Relaxed crystal structures

VAu5 (C2/m), relaxed in r2SCAN:
{"group": "C2/m", "cell": {"a": 9.121, "b": 3.978, "c": 5.977, "beta": 107.81}, "sites": [["V", "2a", 0, 0, 0], ["Au", "2c", 0, 0, 0.5], ["Au", "4i", 0.339, 0, 0.6743], ["Au", "4i", 0.3329, 0, 0.1595]]}

SrPd4Au8 (I4/mmm), relaxed in r2SCAN:
{"group": "I4/mmm", "cell": {"a": 9.265, "c": 5.566}, "sites": [["Sr", "2a", 0, 0, 0], ["Pd", "8f", 0.25, 0.25, 0.25], ["Au", "8i", 0.3417, 0, 0], ["Au", "8j", 0.2781, 0.5, 0]]}

TaAu5 (P4/mmm), relaxed in r2SCAN:
{"group": "P4/mmm", "cell": {"a": 2.935, "c": 12.18}, "sites": [["Ta", "1a", 0, 0, 0], ["Au", "1d", 0.5, 0.5, 0.5], ["Au", "2g", 0, 0, 0.3322], ["Au", "2h", 0.5, 0.5, 0.1604]]}

TaAu5 (C2/m), relaxed in r2SCAN:
{"group": "C2/m", "cell": {"a": 9.215, "b": 3.625, "c": 6.713, "beta": 109.31}, "sites": [["Ta", "2a", 0, 0, 0], ["Au", "2c", 0, 0, 0.5], ["Au", "4i", 0.3401, 0, 0.6786], ["Au", "4i", 0.3316, 0, 0.156]]}

Au5ZnGa (Cm), relaxed in r2SCAN:
{"group": "Cm", "cell": {"a": 9.705, "b": 3.597, "c": 6.812, "beta": 98.97}, "sites": [["Au", "2a", 0, 0, 0], ["Au", "2a", 0.7355, 0, 0.1579], ["Zn", "2a", 0.432, 0, 0.277], ["Au", "2a", 0.1309, 0, 0.4221], ["Au", "2a", 0.8708, 0, 0.572], ["Ga", "2a", 0.5706, 0, 0.711], ["Au", "2a", 0.2658, 0, 0.8449]]}

CeAu5Cd (I-4m2), relaxed in r2SCAN:
{"group": "I-4m2", "cell": {"a": 7.204, "c": 5.478}, "sites": [["Ce", "2a", 0, 0, 0], ["Au", "2c", 0, 0.5, 0.25], ["Au", "8g", 0.3047, 0.3047, 0], ["Cd", "2d", 0, 0.5, 0.75]]}

LaAu5Cd (I-4m2), relaxed in r2SCAN:
{"group": "I-4m2", "cell": {"a": 7.222, "c": 5.494}, "sites": [["La", "2a", 0, 0, 0], ["Au", "2c", 0, 0.5, 0.25], ["Au", "8g", 0.3051, 0.3051, 0], ["Cd", "2d", 0, 0.5, 0.75]]}
